Relaxed structures: Cmcm InBr(111) on Cmcm Ta3N5(001)

2 cells of InBr(111) on 4 of Ta3N5(001), with [11-2] along [100]; the film is strained by +0.9% and −2.6% in the plane and +1.0% along its normal. The learned potential PET-MAD placed the film on the substrate, for up to three pairs of terminations. DFT then relaxed up to 6 Å on each side of the interface, with the rest of the substrate held and the rest of the film rigid, and the same atoms of each slab alone.

The interface (32 Br, 32 In, 100 N and 60 Ta atoms), relaxed in r2SCAN+rVV10:
224
Lattice="-7.7481 0 0 0 -10.2404 0 0 0 64" pbc="T T F"
N -5.814 -8.221 7.521
N -1.94 -8.221 7.521
N -3.877 -3.101 7.521
N -0.003 -3.101 7.521
Ta -3.877 -8.779 7.787
Ta -0.003 -8.779 7.787
Ta -5.814 -3.659 7.787
Ta -1.94 -3.659 7.787
N -5.813 -5.424 8.244
N -1.939 -5.424 8.244
N -3.876 -0.303 8.244
N -0.002 -0.303 8.244
Ta -5.812 -7 9.347
Ta -1.938 -7 9.347
Ta -3.875 -1.879 9.347
Ta -0.001 -1.879 9.347
N -3.875 -7.733 9.456
N -0.001 -7.733 9.456
N -5.812 -2.613 9.456
N -1.938 -2.613 9.456
N -5.809 -5.583 10.854
N -1.935 -5.583 10.854
N -7.746 -0.463 10.854
N -3.873 -0.463 10.854
N -5.812 -8.254 11.258
N -1.938 -8.254 11.258
N -3.875 -3.133 11.258
N -0.001 -3.133 11.258
Ta -7.745 -8.86 11.456
Ta -3.872 -8.86 11.456
Ta -5.809 -3.74 11.456
Ta -1.935 -3.74 11.456
Ta -5.811 -6.489 12.668
Ta -1.937 -6.489 12.668
Ta -3.874 -1.369 12.668
Ta 0 -1.369 12.668
N -3.874 -7.083 12.808
N 0 -7.083 12.808
N -5.811 -1.963 12.808
N -1.937 -1.963 12.808
N -3.874 -9.759 13.276
N 0 -9.759 13.276
N -5.811 -4.639 13.276
N -1.937 -4.639 13.276
Ta -3.874 -8.224 14.62
Ta 0 -8.224 14.62
N -5.811 -7.547 14.62
N -1.937 -7.547 14.62
Ta -5.811 -3.104 14.62
Ta -1.937 -3.104 14.62
N -3.874 -2.426 14.62
N 0 -2.426 14.62
N -3.874 -9.759 15.964
N 0 -9.759 15.964
N -5.811 -4.639 15.964
N -1.937 -4.639 15.964
N -3.874 -7.083 16.431
N 0 -7.083 16.431
N -5.811 -1.963 16.431
N -1.937 -1.963 16.431
Ta -5.811 -6.489 16.571
Ta -1.937 -6.489 16.571
Ta -3.874 -1.369 16.571
Ta 0 -1.369 16.571
Ta -3.874 -8.872 17.804
Ta 0 -8.872 17.804
Ta -5.811 -3.752 17.804
Ta -1.937 -3.752 17.804
N -5.811 -8.278 17.944
N -1.937 -8.278 17.944
N -3.874 -3.158 17.944
N 0 -3.158 17.944
N -5.811 -5.602 18.412
N -1.937 -5.602 18.412
N -3.874 -0.482 18.412
N 0 -0.482 18.412
N -3.874 -7.814 19.756
N 0 -7.814 19.756
Ta -5.811 -7.136 19.756
Ta -1.937 -7.136 19.756
N -5.811 -2.694 19.756
N -1.937 -2.694 19.756
Ta -3.874 -2.016 19.756
Ta 0 -2.016 19.756
N -5.811 -5.602 21.1
N -1.937 -5.602 21.1
N -3.874 -0.482 21.1
N 0 -0.482 21.1
N -5.811 -8.278 21.567
N -1.937 -8.278 21.567
N -3.874 -3.158 21.567
N 0 -3.158 21.567
Ta -3.874 -8.872 21.707
Ta 0 -8.872 21.707
Ta -5.811 -3.752 21.707
Ta -1.937 -3.752 21.707
Ta -5.811 -6.489 22.94
Ta -1.937 -6.489 22.94
Ta -3.874 -1.369 22.94
Ta 0 -1.369 22.94
N -3.874 -7.083 23.08
N 0 -7.083 23.08
N -5.811 -1.963 23.08
N -1.937 -1.963 23.08
N -3.874 -9.759 23.548
N 0 -9.759 23.548
N -5.811 -4.639 23.548
N -1.937 -4.639 23.548
Ta -3.874 -8.224 24.892
Ta 0 -8.224 24.892
N -5.811 -7.547 24.892
N -1.937 -7.547 24.892
Ta -5.811 -3.104 24.892
Ta -1.937 -3.104 24.892
N -3.874 -2.426 24.892
N 0 -2.426 24.892
N -3.874 -9.759 26.236
N 0 -9.759 26.236
N -5.811 -4.639 26.236
N -1.937 -4.639 26.236
N -3.874 -7.083 26.703
N 0 -7.083 26.703
N -5.811 -1.963 26.703
N -1.937 -1.963 26.703
Ta -5.811 -6.489 26.843
Ta -1.937 -6.489 26.843
Ta -3.874 -1.369 26.843
Ta 0 -1.369 26.843
Ta -3.877 -8.86 28.049
Ta -0.025 -8.862 28.051
Ta -5.79 -3.743 28.05
Ta -1.933 -3.741 28.05
N -5.83 -8.272 28.233
N -1.956 -8.269 28.23
N -7.731 -3.152 28.233
N -3.857 -3.148 28.232
N -5.826 -5.594 28.674
N -1.941 -5.588 28.668
N -7.733 -0.473 28.676
N -3.868 -0.467 28.666
N -3.904 -7.784 30.041
N -0.068 -7.802 30.038
N -5.75 -2.679 30.036
N -1.908 -2.664 30.039
Ta -5.854 -7.104 30.06
Ta -1.976 -7.036 30.119
Ta -7.71 -1.978 30.066
Ta -3.839 -1.919 30.112
N -5.789 -5.591 31.374
N -1.972 -5.497 31.371
N -0.041 -0.477 31.392
N -3.851 -0.379 31.368
Ta -0.08 -8.901 31.769
Ta -3.921 -8.831 31.784
N -5.906 -8.362 31.766
Ta -5.738 -3.778 31.765
Ta -1.897 -3.707 31.781
N -7.658 -3.246 31.771
N -1.999 -8.191 31.907
N -3.815 -3.063 31.899
In -6.577 -6.568 33.438
In -7.001 -1.471 33.485
In -1.931 -6.485 33.812
In -3.926 -1.367 33.78
Br -4.343 -8.338 34.372
Br -5.242 -4.358 34.433
Br -1.503 -3.178 34.382
Br -0.485 -9.432 34.474
In -0.409 -5.346 36.976
In -4.106 -0.36 37.068
Br -6.487 -2.282 37.152
Br -2.542 -7.456 37.339
Br -6.316 -8.612 37.8
Br -2.532 -3.496 37.87
In -4.882 -5.821 37.968
In -0.874 -0.564 37.958
In -1.666 -8.413 40.05
In -5.54 -3.293 40.05
Br -0.13 -5.491 40.21
Br -4.004 -0.371 40.21
Br -3.889 -6.624 40.831
Br -0.015 -1.504 40.831
In -6.224 -8.817 40.98
In -2.35 -3.697 40.98
In -6.841 -6.324 43.172
In -2.967 -1.204 43.172
Br -1.43 -8.522 43.332
Br -5.304 -3.402 43.332
Br -5.189 -9.655 43.953
Br -1.315 -4.535 43.953
In -3.65 -6.727 44.102
In -7.524 -1.607 44.102
In -0.393 -9.354 46.294
In -4.267 -4.234 46.294
Br -6.605 -6.432 46.454
Br -2.731 -1.312 46.454
Br -2.615 -7.565 47.075
Br -6.49 -2.445 47.075
In -4.951 -9.758 47.223
In -1.077 -4.638 47.223
In -5.567 -7.264 49.415
In -1.693 -2.144 49.415
Br -0.157 -9.463 49.575
Br -4.031 -4.342 49.575
Br -0.042 -5.476 50.197
Br -3.916 -0.355 50.197
In -2.377 -7.668 50.345
In -6.251 -2.548 50.345
In -3.023 -5.236 52.606
In -6.897 -0.116 52.606
Br -5.359 -7.462 52.732
Br -1.485 -2.342 52.732
Br -1.397 -8.525 53.445
Br -5.271 -3.405 53.445
In -7.598 -5.669 53.518
In -3.724 -0.549 53.518
In -4.483 -8.26 55.599
In -0.609 -3.14 55.599
Br -2.871 -5.478 55.747
Br -6.746 -0.357 55.747
Br -6.718 -6.556 56.353
Br -2.844 -1.435 56.353
In -1.153 -8.692 56.551
In -5.027 -3.572 56.551

The strained slab of Cmcm InBr(111) alone (32 Br and 32 In atoms), relaxed in r2SCAN+rVV10:
64
Lattice="-7.7481 0 0 0 -10.2404 0 0 0 35.84" pbc="T T F"
In -2.892 -7.354 6.567
In -6.764 -2.229 6.567
Br -5.074 -9.478 6.766
Br -1.201 -4.36 6.762
Br -5.024 -5.428 7.384
Br -1.15 -0.306 7.377
In -7.33 -7.815 7.532
In -3.46 -2.699 7.534
In -0.298 -5.265 9.59
In -4.165 -0.141 9.591
Br -2.626 -7.515 9.684
Br -6.501 -2.397 9.685
Br -6.43 -8.607 10.392
Br -2.557 -3.489 10.398
In -4.888 -5.711 10.515
In -1.009 -0.588 10.512
In -1.677 -8.415 12.772
In -5.551 -3.294 12.772
Br -0.14 -5.492 12.932
Br -4.014 -0.372 12.932
Br -3.899 -6.626 13.553
Br -0.025 -1.505 13.553
In -6.234 -8.818 13.702
In -2.36 -3.698 13.702
In -6.851 -6.325 15.894
In -2.977 -1.205 15.894
Br -1.441 -8.523 16.054
Br -5.315 -3.403 16.054
Br -5.2 -9.656 16.675
Br -1.326 -4.536 16.675
In -3.661 -6.729 16.823
In -7.535 -1.608 16.823
In -0.403 -9.355 19.015
In -4.277 -4.235 19.015
Br -6.615 -6.433 19.175
Br -2.741 -1.313 19.175
Br -2.626 -7.566 19.797
Br -6.5 -2.446 19.797
In -4.961 -9.759 19.945
In -1.087 -4.639 19.945
In -5.578 -7.266 22.137
In -1.704 -2.145 22.137
Br -0.167 -9.464 22.297
Br -4.041 -4.343 22.297
Br -0.052 -5.477 22.918
Br -3.926 -0.356 22.918
In -2.387 -7.669 23.067
In -6.261 -2.549 23.067
In -3.033 -5.237 25.328
In -6.907 -0.117 25.328
Br -5.37 -7.463 25.454
Br -1.496 -2.343 25.454
Br -1.408 -8.527 26.167
In -7.608 -5.67 26.24
Br -5.282 -3.406 26.167
In -3.734 -0.55 26.24
In -4.494 -8.261 28.321
In -0.62 -3.141 28.321
Br -2.882 -5.479 28.469
Br -6.756 -0.358 28.469
Br -6.729 -6.557 29.075
Br -2.854 -1.436 29.075
In -1.164 -8.693 29.273
In -5.038 -3.573 29.273
